Relaxed surfaces of IrPt23Co8 (P4/mmm)

Miller indices refer to the conventional cell with roughly a = 7.8 Å, c = 7.6 Å. A slab's termination, or an adsorbate's site, needn't be the most stable one. Unless it was free, the lattice is the bulk crystal's, which may come from another functional.

A (111) slab (16 Co, 2 Ir and 46 Pt atoms, net moment 49.5 μB), relaxed in r2SCAN with the first 32 atoms held:
64
Lattice="10.9024 0 0 5.4674 9.4324 0 0 0 21.1589" pbc="T T F"
Pt 12.284 7.078 5.946
Co 0.042 0.024 6.048
Pt 8.264 0.047 5.951
Pt 12.203 2.317 6.041
Pt 4.114 2.37 5.973
Pt 6.889 2.409 5.959
Co 8.224 4.739 6.042
Pt 10.84 4.678 6.041
Pt 13.638 4.725 5.951
Pt 5.539 4.752 5.959
Pt 9.483 7.032 6.041
Pt 4.185 7.127 5.951
Pt 8.124 9.395 6.041
Pt 10.928 9.43 5.951
Co 9.605 2.388 6.105
Co 6.883 7.113 6.105
Pt 9.62 0.832 8.135
Pt 8.25 3.191 8.133
Pt 6.898 5.537 8.133
Pt 5.544 7.906 8.135
Co 1.342 0.773 8.215
Pt 6.783 0.792 8.216
Ir 5.435 3.132 8.216
Co 10.886 3.132 8.216
Pt 4.087 5.472 8.216
Co 9.528 5.49 8.218
Co 8.169 7.848 8.216
Pt 13.62 7.848 8.216
Pt 3.972 0.726 8.3
Pt 2.62 3.072 8.3
Pt 12.152 5.432 8.298
Pt 10.793 7.79 8.298
Pt 10.929 1.591 10.334
Pt 9.564 3.944 10.334
Pt 8.209 6.297 10.334
Pt 6.857 8.658 10.334
Co 2.627 1.514 10.432
Pt 8.113 1.534 10.428
Pt 6.752 3.89 10.404
Co 12.182 3.875 10.43
Pt 5.396 6.25 10.428
Co 10.814 6.231 10.432
Co 9.461 8.596 10.43
Pt 14.951 8.615 10.418
Pt 5.265 1.481 10.49
Pt 3.922 3.812 10.49
Pt 13.452 6.187 10.497
Pt 12.098 8.535 10.497
Co 13.47 4.621 12.536
Co 10.753 9.336 12.536
Co 3.937 2.269 12.593
Pt 12.214 2.318 12.61
Pt 10.859 4.688 12.602
Pt 9.502 7.044 12.602
Co 12.131 6.99 12.595
Pt 8.131 9.405 12.61
Ir 16.252 9.365 12.589
Pt 6.626 2.246 12.69
Pt 9.44 2.263 12.705
Pt 5.266 4.606 12.69
Pt 8.053 4.64 12.688
Pt 6.692 7.032 12.705
Pt 14.817 6.981 12.694
Pt 13.47 9.319 12.694

A (111) slab (16 Co, 2 Ir and 46 Pt atoms, net moment 49.6 μB), relaxed in r2SCAN with the first 32 atoms held:
64
Lattice="10.9024 0 0 5.4674 9.4324 0 0 0 21.1589" pbc="T T F"
Pt 6.681 2.277 5.948
Pt 9.494 2.296 5.942
Pt 5.32 4.638 5.948
Pt 14.872 7.01 5.936
Pt 6.747 7.063 5.942
Pt 13.523 9.352 5.936
Pt 2.724 0.007 6.035
Co 3.993 2.301 6.047
Pt 1.372 2.353 6.035
Pt 8.108 4.672 5.963
Pt 10.917 4.722 6.044
Co 12.186 7.022 6.042
Pt 9.56 7.077 6.044
Ir 16.308 9.397 6.045
Co 13.523 4.653 6.094
Co 10.807 9.366 6.094
Pt 5.324 1.505 8.146
Pt 3.972 3.851 8.146
Pt 13.511 6.215 8.136
Pt 12.152 8.573 8.136
Co 2.701 1.557 8.218
Pt 8.153 1.557 8.218
Pt 6.783 3.909 8.235
Co 12.244 3.916 8.218
Pt 5.435 6.273 8.218
Co 10.886 6.273 8.218
Co 9.528 8.63 8.218
Pt 14.989 8.637 8.201
Pt 10.981 1.608 8.291
Pt 9.62 3.972 8.3
Pt 8.261 6.331 8.3
Pt 6.898 8.694 8.291
Pt 4.027 0.756 10.337
Pt 2.674 3.105 10.337
Pt 12.205 5.459 10.335
Pt 10.844 7.822 10.335
Co 1.42 0.818 10.424
Pt 6.82 0.816 10.429
Ir 5.469 3.151 10.44
Co 10.964 3.153 10.438
Pt 4.126 5.491 10.429
Co 9.604 5.534 10.428
Co 8.226 7.904 10.438
Pt 13.647 7.863 10.414
Pt 9.678 0.856 10.49
Pt 8.31 3.232 10.492
Pt 6.964 5.569 10.492
Pt 5.594 7.943 10.49
Co 9.658 2.415 12.526
Co 6.932 7.145 12.526
Co 0.096 0.055 12.587
Pt 12.26 2.348 12.609
Pt 10.897 4.709 12.603
Co 8.28 4.771 12.59
Pt 9.539 7.066 12.603
Pt 8.18 9.429 12.609
Pt 5.515 0.029 12.698
Pt 8.32 0.077 12.679
Pt 4.167 2.401 12.682
Pt 6.95 2.443 12.674
Pt 2.79 4.757 12.698
Pt 5.599 4.788 12.674
Pt 12.338 7.109 12.699
Pt 4.239 7.16 12.679

A (111) slab with H2O added as an adsorbate (16 Co, 2 H, 2 Ir, 1 O and 46 Pt atoms, net moment 47.9 μB), relaxed in r2SCAN with the first 32 atoms held:
67
Lattice="-5.435 9.4324 0 -10.9024 0 0 0 0 21.1589" pbc="T T F"
Pt -9.521 7.078 5.946
Co -10.86 0.024 6.048
Pt -2.638 0.047 5.951
Pt -9.602 2.317 6.041
Pt -6.789 2.37 5.973
Pt -4.013 2.409 5.959
Co -13.581 4.739 6.042
Pt -10.965 4.678 6.041
Pt -8.166 4.725 5.951
Pt -5.364 4.752 5.959
Pt -12.322 7.032 6.041
Pt -6.717 7.127 5.951
Pt -13.681 9.395 6.041
Pt -10.877 9.43 5.951
Co -12.2 2.388 6.105
Co -14.922 7.113 6.105
Pt -1.282 0.832 8.135
Pt -2.653 3.191 8.133
Pt -4.005 5.537 8.133
Pt -5.358 7.906 8.135
Co -9.561 0.773 8.215
Pt -4.119 0.792 8.216
Co -10.919 3.132 8.216
Ir -5.467 3.132 8.216
Co -12.277 5.49 8.218
Pt -6.816 5.472 8.216
Co -13.636 7.848 8.216
Pt -8.185 7.848 8.216
Pt -6.93 0.726 8.3
Pt -8.282 3.072 8.3
Pt -9.652 5.432 8.298
Pt -11.011 7.79 8.298
Pt -10.872 1.592 10.335
Pt -12.24 3.945 10.328
Pt -13.595 6.297 10.328
Pt -14.945 8.66 10.333
Co -8.269 1.517 10.434
Pt -2.787 1.537 10.423
Co -9.621 3.881 10.425
Pt -4.147 3.893 10.404
Co -10.99 6.235 10.434
Pt -5.504 6.248 10.422
Co -12.338 8.594 10.426
Pt -6.853 8.613 10.41
Pt -5.632 1.481 10.486
Pt -6.977 3.818 10.483
Pt -8.367 6.192 10.527
Pt -9.708 8.524 10.519
Co -8.32 4.612 12.537
Co -11.054 9.348 12.538
Pt -9.577 2.321 12.613
Co -6.956 2.271 12.586
Pt -10.943 4.677 12.591
Pt -12.311 7.043 12.59
Pt -13.666 9.41 12.61
Ir -5.536 9.372 12.588
Pt -4.268 2.248 12.688
Pt -1.448 2.278 12.703
Pt -5.631 4.609 12.692
Pt -2.837 4.644 12.69
Co -9.664 7.019 12.72
Pt -6.938 7.004 12.688
Pt -4.191 7.032 12.703
Pt -8.293 9.344 12.682
O -9.611 6.913 14.828
H -9.941 6.059 15.14
H -8.672 6.957 15.06

A (111) slab with H2O added as an adsorbate (16 Co, 2 H, 2 Ir, 1 O and 46 Pt atoms, net moment 48 μB), relaxed in r2SCAN with the first 32 atoms held:
67
Lattice="-5.435 9.4324 0 -10.9024 0 0 0 0 21.1589" pbc="T T F"
Pt -4.221 2.277 5.948
Pt -1.408 2.296 5.942
Pt -5.582 4.638 5.948
Pt -6.932 7.01 5.936
Pt -4.155 7.063 5.942
Pt -8.282 9.352 5.936
Pt -8.179 0.007 6.035
Co -6.909 2.301 6.047
Pt -9.53 2.353 6.035
Pt -10.888 4.722 6.044
Pt -2.794 4.672 5.963
Co -9.618 7.022 6.042
Pt -12.245 7.077 6.044
Ir -5.497 9.397 6.045
Co -8.282 4.653 6.094
Co -10.998 9.366 6.094
Pt -5.578 1.505 8.146
Pt -6.93 3.851 8.146
Pt -8.293 6.215 8.136
Pt -9.652 8.573 8.136
Co -8.201 1.557 8.218
Pt -2.75 1.557 8.218
Co -9.561 3.916 8.218
Pt -4.119 3.909 8.235
Co -10.919 6.273 8.218
Pt -5.467 6.273 8.218
Co -12.277 8.63 8.218
Pt -6.816 8.637 8.201
Pt -10.824 1.608 8.291
Pt -12.185 3.972 8.3
Pt -13.544 6.331 8.3
Pt -14.907 8.694 8.291
Pt -6.875 0.759 10.331
Pt -8.227 3.105 10.332
Pt -9.603 5.458 10.335
Pt -10.964 7.819 10.336
Co -9.489 0.821 10.43
Pt -4.084 0.809 10.422
Co -10.843 3.147 10.433
Ir -5.438 3.148 10.438
Co -12.207 5.528 10.429
Pt -6.781 5.492 10.419
Co -13.583 7.905 10.432
Pt -8.157 7.862 10.406
Pt -1.214 0.85 10.512
Pt -2.597 3.225 10.487
Pt -3.947 5.568 10.485
Pt -5.305 7.959 10.518
Co -12.157 2.422 12.524
Co -14.867 7.13 12.518
Pt -9.537 2.356 12.599
Pt -10.917 4.705 12.603
Co -13.532 4.765 12.583
Pt -12.274 7.057 12.607
Pt -13.611 9.426 12.599
Pt -5.4 0.022 12.703
Co -10.837 0.06 12.712
Pt -2.623 0.055 12.669
Pt -6.744 2.394 12.687
Pt -3.96 2.436 12.67
Pt -8.12 4.748 12.704
Pt -5.31 4.782 12.671
Pt -9.485 7.098 12.702
Pt -6.703 7.128 12.67
O -16.205 9.39 14.828
H -5.809 8.599 15.063
H -15.297 9.241 15.124

A (111) slab with NH3 added as an adsorbate (16 Co, 3 H, 2 Ir, 1 N and 46 Pt atoms, net moment 47.3 μB), relaxed in r2SCAN with the first 32 atoms held:
68
Lattice="-5.435 9.4324 0 -10.9024 0 0 0 0 21.1589" pbc="T T F"
Pt -9.521 7.078 5.946
Co -10.86 0.024 6.048
Pt -2.638 0.047 5.951
Pt -9.602 2.317 6.041
Pt -6.789 2.37 5.973
Pt -4.013 2.409 5.959
Co -13.581 4.739 6.042
Pt -10.965 4.678 6.041
Pt -8.166 4.725 5.951
Pt -5.364 4.752 5.959
Pt -12.322 7.032 6.041
Pt -6.717 7.127 5.951
Pt -13.681 9.395 6.041
Pt -10.877 9.43 5.951
Co -12.2 2.388 6.105
Co -14.922 7.113 6.105
Pt -1.282 0.832 8.135
Pt -2.653 3.191 8.133
Pt -4.005 5.537 8.133
Pt -5.358 7.906 8.135
Co -9.561 0.773 8.215
Pt -4.119 0.792 8.216
Co -10.919 3.132 8.216
Ir -5.467 3.132 8.216
Co -12.277 5.49 8.218
Pt -6.816 5.472 8.216
Co -13.636 7.848 8.216
Pt -8.185 7.848 8.216
Pt -6.93 0.726 8.3
Pt -8.282 3.072 8.3
Pt -9.652 5.432 8.298
Pt -11.011 7.79 8.298
Pt -12.231 3.943 10.33
Pt -13.592 6.306 10.33
Co -8.278 1.512 10.425
Pt -2.787 1.534 10.428
Pt -10.884 1.579 10.353
Co -9.618 3.872 10.434
Pt -4.143 3.895 10.403
Co -10.986 6.234 10.428
Pt -5.506 6.252 10.428
Co -12.343 8.602 10.435
Pt -6.845 8.62 10.448
Pt -14.962 8.657 10.353
Pt -5.635 1.485 10.484
Pt -6.977 3.813 10.483
Pt -8.35 6.189 10.49
Pt -9.704 8.537 10.49
Co -8.322 4.627 12.533
Co -11.04 9.345 12.533
Pt -9.569 2.338 12.612
Co -6.953 2.276 12.589
Pt -10.931 4.702 12.603
Pt -12.284 7.05 12.603
Co -9.662 6.997 12.588
Pt -13.645 9.414 12.613
Pt -4.273 2.253 12.689
Pt -1.466 2.303 12.695
Pt -5.628 4.607 12.689
Pt -2.83 4.652 12.688
Pt -6.978 6.976 12.686
Pt -4.178 7.01 12.695
Pt -8.335 9.33 12.686
Ir -5.514 9.388 12.693
N -5.468 9.415 14.801
H -10.929 0.937 15.145
H -15.546 8.93 15.141
H -6.296 8.943 15.151
